Relaxed point defects in PbTiB2O6 (R-3)

Each is one defect in a periodic cell, named by the atoms that it adds and removes. Nearby atoms may have rearranged, and its site needn't be the most stable one. Unless it was free, the lattice is the bulk crystal's, which may come from another functional.

O in place of one Pb atom (B16O49Pb7Ti8, charge -2), relaxed in r2SCAN:
80
Lattice="-4.9362 -8.5497 0 -9.8723 0 0 -4.9362 -2.8499 -10.8135" pbc="T T T"
Pb -7.441 -7.116 -10.795
O -7.278 -2.639 -9.635
O -13.777 -9.589 -9.383
B -12.452 -9.824 -9.333
O -16.366 -8.939 -9.283
O -14.328 -7.063 -9.33
O -11.173 -5.367 -9.259
O -8.877 -4.719 -9.284
B -17.292 -9.964 -9.203
O -11.473 -8.936 -9.153
O -9.468 -7.023 -9.206
B -14.789 -5.765 -9.219
B -9.834 -5.695 -9.197
O -6.277 -5.612 -9.189
O -13.862 -4.768 -9.155
O -6.003 -3.113 -9.157
O -11.917 -2.714 -9.232
O -8.737 -9.635 -9.13
Ti -7.263 -4.22 -8.191
Ti -9.853 -8.59 -8.077
Ti -14.84 -8.509 -8.122
Ti -12.372 -4.268 -8.134
O -8.464 -3.057 -7.127
B -9.823 -2.836 -7.083
O -15.203 -10.074 -7.019
O -13.294 -8.117 -6.978
O -15.946 -7.41 -6.988
B -12.333 -7.122 -6.978
B -7.414 -7.061 -7.002
O -7.783 -5.748 -6.987
O -10.732 -3.854 -7.003
O -10.252 -10.088 -6.85
O -8.352 -8.063 -6.906
O -11.01 -7.458 -6.908
O -12.704 -5.801 -6.927
O -13.452 -3.156 -6.938
B -4.924 -2.86 -6.922
O -5.853 -3.873 -6.78
Pb -17.248 -9.96 -5.406
Pb -12.325 -9.955 -5.417
Pb -9.869 -5.698 -5.426
Pb -4.944 -5.708 -5.388
O -11.189 -8.27 -3.879
O -6.263 -8.226 -3.908
O -13.851 -7.57 -3.857
O -8.925 -7.539 -3.89
O -11.929 -5.612 -3.859
O -7.01 -5.566 -3.92
O -8.756 -3.945 -3.897
O -11.424 -3.288 -3.908
O -9.485 -1.323 -3.886
B -14.804 -8.555 -3.823
B -9.846 -8.549 -3.827
B -12.34 -4.309 -3.827
B -7.425 -4.257 -3.838
O -3.817 -4 -3.817
O -6.482 -3.248 -3.797
O -4.498 -1.322 -3.811
Ti -12.35 -7.175 -2.674
Ti -7.365 -7.113 -2.703
Ti -4.929 -2.864 -2.675
Ti -9.916 -2.815 -2.694
O -5.875 -6.676 -1.659
O -11.049 -1.742 -1.667
O -12.694 -8.689 -1.624
O -7.863 -8.648 -1.649
O -10.762 -6.731 -1.575
O -13.442 -6.022 -1.579
O -8.511 -5.95 -1.603
B -9.861 -5.695 -1.623
B -4.906 -5.726 -1.597
O -10.311 -4.395 -1.59
O -8.348 -2.468 -1.58
B -7.426 -1.452 -1.592
B -2.49 -1.396 -1.623
O -5.277 -4.393 -1.506
O -3.437 -2.397 -1.504
O -6.088 -1.799 -1.492
Pb -7.366 -4.199 -0.047
Pb -4.995 -0.066 -0.031

O in place of one Pb atom (B16O49Pb7Ti8, charge -4), loosely relaxed in r2SCAN:
80
Lattice="-4.9362 -8.5497 0 -9.8723 0 0 -4.9362 -2.8499 -10.8135" pbc="T T T"
O -13.624 -9.599 -9.416
O -16.289 -9.058 -9.435
O -14.492 -7.018 -9.419
B -17.256 -10.04 -9.258
B -12.284 -9.935 -9.256
B -14.863 -5.688 -9.254
O -11.369 -8.923 -9.247
O -9.385 -6.989 -9.186
B -9.866 -5.703 -9.154
O -11.219 -5.477 -9.19
O -6.323 -5.394 -9.249
O -8.993 -4.645 -9.188
O -11.912 -2.794 -9.247
O -8.663 -9.633 -9.075
O -13.872 -4.781 -9.083
O -7.053 -2.698 -9.097
Ti -14.801 -8.558 -8.224
Ti -9.82 -8.591 -8.103
Ti -12.391 -4.3 -8.109
Ti -7.387 -4.215 -8.114
O -15.242 -10.089 -7.063
O -13.257 -8.163 -7.059
O -15.918 -7.412 -7.071
B -12.32 -7.149 -6.98
B -7.391 -7.1 -6.985
B -9.895 -2.861 -6.988
B -4.931 -2.854 -6.961
O -10.258 -10.089 -6.891
O -8.314 -8.103 -6.852
O -10.99 -7.451 -6.925
O -12.73 -5.848 -6.857
O -7.788 -5.795 -6.933
O -10.821 -3.862 -6.927
O -5.873 -3.851 -6.896
O -13.471 -3.172 -6.894
O -8.562 -3.148 -6.87
Pb -14.806 -5.705 -5.409
Pb -9.863 -5.709 -5.411
Pb -12.334 -1.429 -5.412
Pb -7.4 -1.431 -5.41
O -11.172 -8.265 -3.961
O -7.012 -5.562 -3.973
O -11.426 -3.301 -3.962
B -14.804 -8.554 -3.864
O -6.265 -8.238 -3.933
O -13.862 -7.558 -3.931
O -8.914 -7.55 -3.897
O -11.943 -5.613 -3.897
O -8.748 -3.956 -3.897
O -9.477 -1.32 -3.931
B -9.839 -8.552 -3.84
B -12.344 -4.309 -3.84
B -7.419 -4.261 -3.845
O -3.819 -4.002 -3.756
O -6.478 -3.249 -3.766
O -4.491 -1.323 -3.766
Ti -12.347 -7.196 -2.718
Ti -7.344 -7.108 -2.72
Ti -9.912 -2.815 -2.72
Ti -4.935 -2.852 -2.604
O -12.676 -8.71 -1.729
O -5.861 -6.628 -1.747
B -9.868 -5.705 -1.671
O -11.069 -1.773 -1.739
O -7.825 -8.616 -1.576
O -10.741 -6.763 -1.641
O -13.408 -6.017 -1.579
O -8.515 -5.931 -1.634
B -4.869 -5.724 -1.571
O -10.348 -4.418 -1.635
O -8.365 -2.482 -1.573
B -7.447 -1.473 -1.569
B -2.478 -1.37 -1.567
O -5.238 -4.393 -1.403
O -3.443 -2.355 -1.396
O -6.108 -1.813 -1.41
O -14.793 -8.533 -0.006
Pb -12.335 -4.283 -0.003
Pb -7.397 -4.281 -0.004
Pb -4.933 -0.002 -0.004

O in place of one Pb atom (B16O49Pb7Ti8, charge -1, atomic moments summing to 0.9 μB), loosely relaxed in r2SCAN:
80
Lattice="-4.9362 -8.5497 0 -9.8723 0 0 -4.9362 -2.8499 -10.8135" pbc="T T T"
O -7.177 -2.633 -9.581
B -12.4 -9.745 -9.383
O -13.72 -9.603 -9.411
O -16.333 -8.961 -9.296
O -14.359 -7.057 -9.325
O -11.176 -5.376 -9.261
O -8.882 -4.706 -9.255
B -17.278 -9.97 -9.202
O -11.416 -8.886 -9.22
O -9.438 -7.005 -9.185
B -14.787 -5.75 -9.228
B -9.84 -5.692 -9.189
O -6.28 -5.55 -9.228
O -13.864 -4.755 -9.168
O -5.948 -3.02 -9.179
O -11.931 -2.729 -9.225
O -8.715 -9.617 -9.132
Ti -9.822 -8.566 -8.075
Ti -14.826 -8.518 -8.131
Ti -7.337 -4.377 -8.099
Ti -12.366 -4.278 -8.125
O -15.167 -10.088 -7.05
O -8.466 -3.114 -7.122
B -9.824 -2.858 -7.089
O -13.263 -8.135 -7.017
O -15.918 -7.427 -6.98
B -12.317 -7.128 -6.996
B -7.385 -7.127 -6.979
O -7.766 -5.798 -6.965
O -10.748 -3.86 -6.992
O -10.265 -10.087 -6.889
O -8.327 -8.104 -6.888
O -10.99 -7.451 -6.919
O -12.706 -5.811 -6.931
O -5.863 -3.862 -6.875
O -13.454 -3.162 -6.921
B -4.917 -2.851 -6.941
Pb -12.338 -9.95 -5.414
Pb -12.3 -1.446 -5.387
Pb -14.784 -5.694 -5.348
Pb -9.925 -5.706 -5.346
O -11.2 -8.269 -3.887
O -6.282 -8.23 -3.887
O -13.871 -7.554 -3.883
O -8.939 -7.533 -3.868
O -11.94 -5.609 -3.872
O -7.014 -5.57 -3.903
O -8.766 -3.953 -3.878
O -11.43 -3.286 -3.893
O -9.496 -1.316 -3.879
B -14.821 -8.548 -3.824
B -9.853 -8.55 -3.825
B -12.349 -4.302 -3.819
B -7.434 -4.261 -3.83
O -3.824 -4.002 -3.814
O -6.486 -3.252 -3.809
O -4.501 -1.322 -3.822
Ti -12.365 -7.179 -2.675
Ti -7.372 -7.111 -2.684
Ti -4.943 -2.856 -2.678
Ti -9.922 -2.806 -2.683
O -11.061 -1.745 -1.651
O -12.707 -8.679 -1.633
O -7.87 -8.646 -1.598
O -10.781 -6.729 -1.578
O -5.89 -6.671 -1.636
O -13.458 -6.005 -1.601
O -8.526 -5.95 -1.594
B -9.873 -5.693 -1.619
B -4.927 -5.716 -1.596
O -10.321 -4.392 -1.584
O -8.356 -2.458 -1.584
B -7.437 -1.443 -1.601
B -2.504 -1.4 -1.603
O -5.299 -4.383 -1.505
O -3.449 -2.407 -1.503
O -6.096 -1.78 -1.501
Pb -7.387 -4.158 -0.083
Pb -5.044 -0.043 -0.059
Pb -2.492 -4.296 -0.033

Ti in place of one O atom (B16O47Pb8Ti9, charge +2), loosely relaxed in r2SCAN:
80
Lattice="-4.9362 -8.5497 0 -9.8723 0 0 -4.9362 -2.8499 -10.8135" pbc="T T T"
Pb -17.241 -7.127 -10.805
Pb -14.826 -2.888 -10.809
Pb -9.915 -2.848 -10.756
O -11.471 -8.932 -9.352
O -11.195 -5.307 -9.375
B -12.389 -9.963 -9.254
O -9.515 -6.966 -9.344
B -9.867 -5.635 -9.303
O -6.268 -5.373 -9.294
O -8.91 -4.66 -9.302
O -7.001 -2.706 -9.314
B -17.213 -10.006 -9.169
O -13.722 -9.675 -9.199
O -8.689 -9.727 -9.249
O -16.321 -8.965 -9.194
O -14.413 -7 -9.186
B -14.809 -5.686 -9.182
O -13.865 -4.692 -9.185
O -11.858 -2.757 -9.187
Ti -9.896 -8.553 -8.375
Ti -7.375 -4.25 -8.151
Ti -14.791 -8.5 -8.062
Ti -12.31 -4.343 -8.097
O -12.352 -5.943 -6.999
O -5.874 -3.797 -7.008
O -8.53 -3.121 -7.027
B -4.891 -2.862 -6.97
B -9.859 -2.803 -7.022
O -15.172 -10.045 -6.856
O -10.203 -10.049 -6.926
O -13.206 -8.144 -6.907
O -8.543 -7.928 -6.897
O -16.043 -7.481 -6.916
B -7.458 -7.033 -6.944
O -7.777 -5.712 -6.948
O -10.793 -3.8 -6.93
O -13.448 -3.213 -6.91
B -12.133 -7.288 -6.815
Ti -10.098 -8.441 -5.846
Pb -4.97 -5.715 -5.366
Pb -9.964 -5.409 -5.365
Pb -12.169 -1.52 -5.362
Pb -7.72 -1.584 -5.329
O -11.243 -8.247 -3.901
O -6.321 -8.229 -3.875
O -8.994 -7.548 -3.906
O -11.954 -5.574 -3.852
O -7.013 -5.598 -3.899
O -8.759 -3.932 -3.894
O -11.424 -3.273 -3.887
O -6.491 -3.279 -3.852
O -4.577 -1.312 -3.862
B -14.858 -8.514 -3.803
O -13.922 -7.517 -3.841
B -12.382 -4.272 -3.808
B -7.416 -4.288 -3.835
O -3.844 -3.978 -3.84
O -9.544 -1.298 -3.843
B -9.906 -8.558 -3.668
Ti -12.385 -7.09 -2.681
Ti -7.427 -7.129 -2.706
Ti -4.982 -2.876 -2.686
Ti -9.91 -2.838 -2.629
O -7.867 -8.675 -1.628
O -12.752 -8.638 -1.584
O -10.829 -6.7 -1.589
O -5.894 -6.742 -1.577
O -13.507 -5.99 -1.565
O -8.55 -6.002 -1.6
B -9.886 -5.708 -1.62
B -4.984 -5.712 -1.602
O -10.284 -4.384 -1.569
O -5.411 -4.406 -1.563
O -3.437 -2.46 -1.569
O -8.376 -2.394 -1.578
O -11.05 -1.732 -1.567
O -6.091 -1.724 -1.579
B -7.418 -1.398 -1.616
B -2.529 -1.436 -1.619
Pb -7.437 -4.213 -0.012

Ti in place of one O atom (B16O47Pb8Ti9, charge +4), loosely relaxed in r2SCAN:
80
Lattice="-4.9362 -8.5497 0 -9.8723 0 0 -4.9362 -2.8499 -10.8135" pbc="T T T"
Pb -12.394 -7.043 -10.789
O -8.581 -9.715 -9.566
O -16.164 -9.162 -9.584
B -17.132 -10.132 -9.506
O -11.35 -8.979 -9.424
O -9.413 -7.008 -9.39
O -11.886 -2.886 -9.439
O -13.87 -4.768 -9.293
B -12.315 -9.976 -9.174
B -9.884 -5.691 -9.194
O -6.287 -5.387 -9.151
O -8.967 -4.681 -9.22
O -7.007 -2.74 -9.225
B -14.83 -5.718 -9.07
O -11.222 -5.515 -9.067
O -13.606 -9.599 -9.013
O -14.442 -7.025 -8.917
Ti -9.705 -8.665 -8.65
Ti -15.033 -8.653 -8.208
Ti -7.432 -4.29 -8.087
Ti -12.425 -4.224 -8.138
O -10.449 -9.915 -7.162
O -16.514 -7.854 -7.195
O -13.597 -2.958 -7.204
B -5.056 -2.719 -7.089
B -7.786 -7.157 -7.014
B -9.953 -2.815 -6.976
O -9.022 -7.915 -6.892
O -7.861 -5.809 -6.901
O -12.826 -5.643 -6.859
O -10.977 -3.71 -6.921
O -5.983 -3.698 -6.861
O -8.657 -3.256 -6.904
O -15.134 -10.015 -6.828
O -12.646 -8.07 -6.676
B -12.198 -6.804 -6.723
Ti -10.843 -8.346 -6.017
Pb -9.91 -5.425 -5.385
Pb -5.021 -5.583 -5.281
Pb -12.221 -1.428 -5.328
Pb -7.759 -1.903 -5.232
O -11.045 -8.176 -4.164
O -6.255 -8.206 -3.877
O -13.843 -7.521 -3.902
O -11.942 -5.552 -3.885
O -3.832 -3.953 -3.85
O -8.666 -3.873 -3.899
O -11.408 -3.239 -3.854
B -14.791 -8.509 -3.823
O -8.845 -7.47 -3.768
B -12.36 -4.247 -3.827
O -6.42 -3.257 -3.76
O -9.518 -1.305 -3.803
B -9.71 -8.499 -3.741
O -6.951 -5.559 -3.704
B -7.346 -4.269 -3.71
O -4.445 -1.265 -3.686
Ti -12.392 -7.026 -2.702
Ti -7.315 -7.124 -2.619
Ti -9.869 -2.878 -2.636
Ti -4.928 -2.83 -2.61
O -12.727 -8.624 -1.69
O -10.737 -6.793 -1.718
O -13.403 -5.892 -1.602
B -9.8 -5.798 -1.63
B -4.906 -5.666 -1.564
O -10.184 -4.465 -1.619
O -8.328 -2.388 -1.57
B -7.384 -1.379 -1.607
O -7.678 -8.704 -1.53
O -5.75 -6.739 -1.535
O -5.361 -4.375 -1.485
O -3.413 -2.45 -1.456
O -11.005 -1.882 -1.466
O -6.05 -1.694 -1.482
B -2.451 -1.48 -1.548
O -8.475 -6.095 -1.43
Pb -9.731 -8.562 -0.069
Pb -12.222 -4.18 -0.108
Pb -9.939 -0.156 -0.088

Ti in place of one O atom (B16O47Pb8Ti9, charge +6), loosely relaxed in r2SCAN:
80
Lattice="-4.9362 -8.5497 0 -9.8723 0 0 -4.9362 -2.8499 -10.8135" pbc="T T T"
O -8.579 -9.709 -9.653
B -17.136 -10.128 -9.59
O -16.143 -9.167 -9.645
O -11.332 -9.062 -9.475
O -9.43 -7.052 -9.487
O -11.895 -2.883 -9.509
B -12.36 -9.978 -9.157
B -9.864 -5.732 -9.206
O -13.827 -4.847 -9.202
O -8.9 -4.767 -9.16
O -7.121 -2.758 -9.171
O -11.191 -5.515 -9.083
O -13.611 -9.462 -8.957
O -6.221 -5.579 -9.009
B -14.772 -5.69 -8.767
Ti -9.725 -8.687 -8.723
Ti -15.148 -8.736 -8.157
O -14.261 -6.894 -8.055
Ti -7.406 -4.326 -8.051
Ti -12.313 -4.18 -8.145
O -6.912 -8.012 -7.302
B -13.049 -6.742 -7.29
O -13.497 -2.9 -7.23
O -10.391 -9.955 -7.124
B -4.96 -2.768 -7.096
O -12.325 -7.864 -6.984
B -7.896 -7.139 -7.015
O -10.888 -3.687 -6.964
B -9.863 -2.813 -6.962
O -9.279 -7.705 -6.933
O -5.868 -3.76 -6.918
O -15.092 -9.997 -6.816
O -7.811 -5.815 -6.796
O -12.753 -5.54 -6.814
O -8.571 -3.225 -6.838
Ti -10.852 -8.426 -6.131
Pb -9.913 -5.392 -5.29
Pb -12.225 -1.464 -5.26
Pb -5.043 -5.547 -5.166
Pb -7.758 -1.838 -5.152
O -10.968 -8.144 -4.329
O -6.231 -8.191 -3.86
O -13.799 -7.574 -3.939
O -11.972 -5.571 -3.864
O -8.668 -3.871 -3.941
O -11.39 -3.279 -3.875
B -14.778 -8.529 -3.825
B -9.661 -8.46 -3.809
O -8.809 -7.428 -3.785
B -12.366 -4.261 -3.818
O -3.83 -3.923 -3.834
O -6.43 -3.225 -3.807
O -9.537 -1.338 -3.815
B -7.346 -4.25 -3.72
O -4.427 -1.231 -3.698
O -6.935 -5.527 -3.636
Ti -12.432 -7.009 -2.677
Ti -7.292 -7.134 -2.599
Ti -9.89 -2.909 -2.608
Ti -4.924 -2.788 -2.63
O -12.788 -8.631 -1.678
O -10.732 -6.859 -1.749
O -10.185 -4.515 -1.657
O -13.411 -5.855 -1.601
B -9.803 -5.851 -1.638
B -4.918 -5.652 -1.555
O -8.319 -2.42 -1.589
B -7.41 -1.374 -1.616
O -7.657 -8.706 -1.526
O -5.737 -6.74 -1.499
O -5.399 -4.362 -1.505
O -11.022 -1.921 -1.462
O -6.067 -1.667 -1.518
B -2.457 -1.482 -1.545
O -8.481 -6.135 -1.401
O -3.45 -2.424 -1.444
Pb -7.387 -4.214 -0.107
Pb -12.225 -4.142 -0.115
Pb -9.934 -0.188 -0.092
Pb -4.791 -0.046 -0.109

Ti in place of one O atom (B16O47Pb8Ti9, charge +3, atomic moments summing to 0.9 μB), loosely relaxed in r2SCAN:
80
Lattice="-4.9362 -8.5497 0 -9.8723 0 0 -4.9362 -2.8499 -10.8135" pbc="T T T"
B -17.234 -10.073 -9.386
O -8.671 -9.692 -9.413
O -16.267 -9.081 -9.425
O -11.436 -8.928 -9.386
O -9.395 -6.924 -9.409
O -11.926 -2.823 -9.418
B -9.872 -5.62 -9.267
O -13.895 -4.754 -9.302
O -8.964 -4.599 -9.253
B -12.349 -9.962 -9.169
O -11.216 -5.42 -9.226
O -6.304 -5.403 -9.202
O -6.991 -2.715 -9.218
B -14.842 -5.725 -9.112
O -13.666 -9.652 -9.017
O -14.449 -7.033 -8.966
Ti -9.826 -8.51 -8.527
Ti -12.408 -4.24 -8.179
Ti -15.02 -8.631 -8.148
Ti -7.414 -4.296 -8.105
O -10.387 -10.018 -7.143
O -13.549 -3.06 -7.124
B -5.011 -2.8 -7.076
O -16.35 -7.76 -6.99
O -12.785 -5.734 -6.994
O -10.92 -3.807 -6.971
B -9.938 -2.864 -6.99
B -7.702 -7.159 -6.926
B -12.177 -6.911 -6.865
O -7.859 -5.806 -6.937
O -5.946 -3.787 -6.903
O -8.624 -3.253 -6.907
O -15.178 -10.079 -6.843
O -8.874 -7.964 -6.787
O -12.727 -8.124 -6.623
Ti -10.876 -8.475 -6.091
Pb -17.178 -9.956 -5.353
Pb -9.909 -5.514 -5.406
Pb -4.96 -5.636 -5.319
Pb -7.762 -1.925 -5.204
O -11.061 -8.128 -4.152
O -13.864 -7.524 -3.89
O -11.95 -5.547 -3.93
O -8.662 -3.895 -3.905
O -3.818 -3.932 -3.876
O -11.394 -3.238 -3.854
B -14.797 -8.523 -3.81
B -9.751 -8.476 -3.752
O -6.264 -8.243 -3.82
B -12.348 -4.237 -3.847
O -6.412 -3.289 -3.759
O -9.505 -1.313 -3.831
O -8.852 -7.471 -3.722
O -6.938 -5.589 -3.733
B -7.343 -4.3 -3.724
O -4.487 -1.254 -3.742
Ti -12.363 -7.041 -2.744
Ti -7.327 -7.134 -2.6
Ti -9.881 -2.862 -2.632
Ti -4.905 -2.818 -2.636
O -12.702 -8.62 -1.716
O -10.758 -6.739 -1.697
O -13.408 -5.919 -1.63
B -9.806 -5.761 -1.622
B -4.899 -5.667 -1.574
O -10.182 -4.427 -1.607
O -8.309 -2.383 -1.609
B -7.368 -1.376 -1.634
O -7.705 -8.688 -1.484
O -5.773 -6.716 -1.508
O -5.334 -4.367 -1.497
O -3.382 -2.448 -1.495
O -10.979 -1.819 -1.484
O -6.034 -1.694 -1.509
B -2.436 -1.456 -1.539
O -8.482 -6.069 -1.436
Pb -12.263 -4.215 -0.101
Pb -9.807 -8.514 -0.043
Pb -7.45 -4.172 -0.011
Pb -9.926 -0.085 -0.022

Ti in place of one O atom (B16O47Pb8Ti9, charge +5, atomic moments summing to 0.9 μB), loosely relaxed in r2SCAN:
80
Lattice="-4.9362 -8.5497 0 -9.8723 0 0 -4.9362 -2.8499 -10.8135" pbc="T T T"
B -17.138 -10.123 -9.566
O -8.578 -9.71 -9.627
O -16.149 -9.156 -9.629
O -11.341 -9.051 -9.476
O -9.451 -7.05 -9.472
O -11.877 -2.874 -9.479
B -12.352 -9.978 -9.177
B -9.869 -5.734 -9.194
O -13.833 -4.802 -9.224
O -8.908 -4.761 -9.171
O -7.104 -2.76 -9.203
O -11.198 -5.508 -9.058
O -6.224 -5.549 -9.059
O -13.622 -9.501 -8.996
B -14.775 -5.669 -8.827
Ti -9.724 -8.699 -8.671
Ti -15.131 -8.743 -8.153
O -14.264 -6.885 -8.165
Ti -7.404 -4.316 -8.055
Ti -12.333 -4.173 -8.118
O -16.676 -7.967 -7.27
B -13.09 -6.764 -7.335
O -13.511 -2.911 -7.204
O -10.356 -9.904 -7.145
B -4.98 -2.706 -7.096
O -12.448 -7.905 -6.99
O -9.167 -7.76 -6.956
B -7.86 -7.145 -7.022
B -9.881 -2.833 -6.959
O -10.906 -3.709 -6.922
O -5.892 -3.71 -6.919
O -8.588 -3.246 -6.873
O -15.1 -10.019 -6.821
O -7.772 -5.809 -6.811
O -12.799 -5.562 -6.838
Ti -10.915 -8.302 -6.064
Pb -9.877 -5.419 -5.309
Pb -12.246 -1.445 -5.282
Pb -5.047 -5.532 -5.193
Pb -7.749 -1.859 -5.182
O -11.028 -8.172 -4.174
O -6.237 -8.188 -3.875
O -13.807 -7.559 -3.946
O -11.939 -5.561 -3.88
O -8.683 -3.896 -3.916
O -11.403 -3.251 -3.855
B -14.779 -8.521 -3.822
B -9.702 -8.478 -3.76
O -8.827 -7.454 -3.783
B -12.353 -4.257 -3.823
O -3.825 -3.939 -3.841
O -6.434 -3.24 -3.795
O -9.531 -1.321 -3.776
O -6.944 -5.54 -3.662
B -7.357 -4.26 -3.715
O -4.427 -1.249 -3.69
Ti -12.379 -7.041 -2.716
Ti -7.303 -7.137 -2.616
Ti -9.882 -2.894 -2.615
Ti -4.923 -2.802 -2.633
O -12.758 -8.635 -1.684
O -10.724 -6.834 -1.717
O -13.395 -5.888 -1.634
B -9.797 -5.824 -1.62
B -4.895 -5.68 -1.58
O -10.189 -4.494 -1.625
O -8.318 -2.417 -1.576
B -7.399 -1.384 -1.612
O -7.665 -8.707 -1.532
O -5.734 -6.755 -1.528
O -5.371 -4.386 -1.513
O -3.443 -2.431 -1.451
O -6.058 -1.691 -1.502
B -2.453 -1.484 -1.541
O -8.468 -6.111 -1.415
O -11.02 -1.914 -1.443
Pb -12.262 -4.177 -0.119
Pb -7.341 -4.229 -0.099
Pb -9.93 -0.165 -0.087
Pb -4.788 -0.046 -0.072

Ti in place of one B atom (B15O48Pb8Ti9, charge +1), loosely relaxed in r2SCAN:
80
Lattice="-4.9362 -8.5497 0 -9.8723 0 0 -4.9362 -2.8499 -10.8135" pbc="T T T"
O -11.377 -8.89 -9.262
O -9.415 -6.997 -9.3
B -9.871 -5.697 -9.287
O -11.224 -5.444 -9.3
O -6.353 -5.413 -9.259
O -8.975 -4.651 -9.298
O -11.88 -2.796 -9.263
O -13.608 -9.718 -9.224
O -16.416 -9.001 -9.226
O -14.393 -6.93 -9.227
B -17.294 -10.061 -9.145
B -12.25 -9.946 -9.144
B -14.874 -5.638 -9.144
O -8.806 -9.908 -9.017
O -14.052 -4.515 -9.015
O -6.755 -2.673 -9.017
Ti -14.806 -8.547 -8.118
Ti -9.898 -8.412 -8.058
Ti -7.509 -4.37 -8.061
Ti -12.209 -4.317 -8.06
Ti -4.936 -2.856 -7.769
O -15.216 -10.098 -6.987
O -13.262 -8.134 -6.985
O -15.943 -7.421 -6.986
O -11.006 -7.311 -6.98
B -7.417 -7.168 -6.999
B -12.369 -7.095 -6.999
O -7.91 -5.879 -6.977
O -10.702 -3.914 -6.977
B -9.832 -2.843 -6.999
O -10.399 -9.889 -6.914
O -8.334 -8.182 -6.94
O -12.787 -5.792 -6.938
O -5.985 -4.067 -6.914
O -13.234 -3.147 -6.917
O -8.496 -3.132 -6.94
Pb -4.936 -5.677 -5.369
Pb -7.38 -1.435 -5.366
Pb -2.493 -1.439 -5.37
Pb -9.872 -5.706 -5.332
O -11.203 -8.232 -3.854
O -11.951 -5.585 -3.851
O -7.013 -5.59 -3.854
O -11.395 -3.277 -3.852
B -9.871 -8.558 -3.809
B -14.806 -8.549 -3.821
O -6.269 -8.232 -3.84
O -13.863 -7.554 -3.842
O -8.93 -7.556 -3.848
B -12.345 -4.266 -3.809
B -7.393 -4.271 -3.808
O -8.732 -3.958 -3.847
O -3.805 -3.959 -3.837
O -6.459 -3.271 -3.836
O -9.484 -1.317 -3.844
O -4.539 -1.319 -3.84
Ti -12.335 -7.113 -2.727
Ti -7.417 -7.131 -2.727
Ti -9.858 -2.857 -2.724
Ti -4.934 -2.848 -2.69
O -12.735 -8.661 -1.569
O -10.816 -6.695 -1.572
O -5.873 -6.7 -1.571
O -8.537 -6.021 -1.571
B -9.871 -5.701 -1.61
B -4.933 -5.693 -1.594
O -10.256 -4.383 -1.57
O -5.34 -4.385 -1.552
O -3.403 -2.435 -1.554
O -11.006 -1.739 -1.571
O -6.063 -1.73 -1.555
B -7.398 -1.432 -1.593
B -2.477 -1.429 -1.593
O -7.783 -8.656 -1.535
O -13.475 -6.027 -1.541
O -8.354 -2.415 -1.537
Pb -14.805 -8.553 -0.323
Pb -9.899 -8.508 -0.033
Pb -12.287 -4.272 -0.034
Pb -7.428 -4.315 -0.03

Ti in place of one Pb atom (B16O48Pb7Ti9, charge +2), loosely relaxed in r2SCAN:
80
Lattice="-4.9362 -8.5497 0 -9.8723 0 0 -4.9362 -2.8499 -10.8135" pbc="T T T"
Pb -17.181 -7.014 -10.795
Ti -9.71 -11.097 -10.636
O -8.733 -9.926 -9.524
O -6.611 -2.702 -9.523
O -13.889 -4.517 -9.36
B -17.192 -10.045 -9.331
B -12.17 -10 -9.329
O -13.527 -9.771 -9.28
O -16.358 -8.968 -9.337
O -9.415 -7.033 -9.275
O -14.302 -6.943 -9.274
B -14.726 -5.62 -9.273
O -8.845 -4.717 -9.31
O -11.338 -8.909 -9.243
B -9.804 -5.713 -9.244
O -11.145 -5.396 -9.228
O -6.209 -5.401 -9.249
O -11.771 -2.758 -9.199
Ti -14.711 -8.56 -8.199
Ti -7.323 -4.296 -8.165
Ti -12.294 -4.284 -8.139
Ti -9.92 -8.47 -8.048
O -8.267 -8.133 -7.086
O -15.862 -7.444 -7.058
B -7.323 -7.137 -7.107
O -8.482 -3.146 -7.111
B -9.825 -2.844 -7.088
O -15.168 -10.079 -7.042
O -10.195 -10.054 -7.017
O -13.239 -8.156 -7.001
O -10.992 -7.383 -6.975
B -12.356 -7.111 -7.03
O -12.774 -5.808 -7.025
O -7.709 -5.805 -7.028
O -5.82 -3.821 -6.984
O -13.403 -3.136 -6.961
B -4.87 -2.823 -7.022
O -10.76 -3.849 -6.949
Pb -17.211 -9.964 -5.541
Pb -9.797 -5.583 -5.51
Pb -5.016 -5.668 -5.441
Pb -7.479 -1.495 -5.333
O -9.039 -7.627 -3.955
O -11.97 -5.487 -4.021
O -11.33 -8.264 -3.896
O -7.11 -5.62 -3.868
O -8.841 -3.957 -3.9
B -10.012 -8.624 -3.839
O -6.268 -8.194 -3.763
B -7.515 -4.302 -3.779
B -12.435 -4.169 -3.848
O -3.912 -3.963 -3.804
O -11.523 -3.164 -3.833
O -4.685 -1.374 -3.788
O -9.48 -1.297 -3.781
B -14.812 -8.537 -3.696
O -13.883 -7.527 -3.679
O -6.572 -3.305 -3.728
Ti -7.621 -7.223 -2.863
Ti -12.301 -6.894 -2.884
Ti -9.968 -2.849 -2.651
Ti -5.038 -2.873 -2.648
O -10.766 -6.83 -1.699
B -9.876 -5.771 -1.66
O -7.843 -8.651 -1.631
O -8.52 -6.034 -1.595
O -13.284 -5.906 -1.586
O -10.35 -4.484 -1.65
B -2.524 -1.424 -1.569
O -5.376 -4.565 -1.539
O -8.467 -2.588 -1.51
O -3.531 -2.379 -1.5
O -11.069 -1.758 -1.462
O -6.306 -1.647 -1.454
B -4.763 -5.775 -1.393
B -7.661 -1.5 -1.306
O -5.45 -6.94 -0.967
O -8.305 -0.303 -0.901
Pb -4.919 -0.083 -0.056
Pb -7.374 -4.346 -0.029
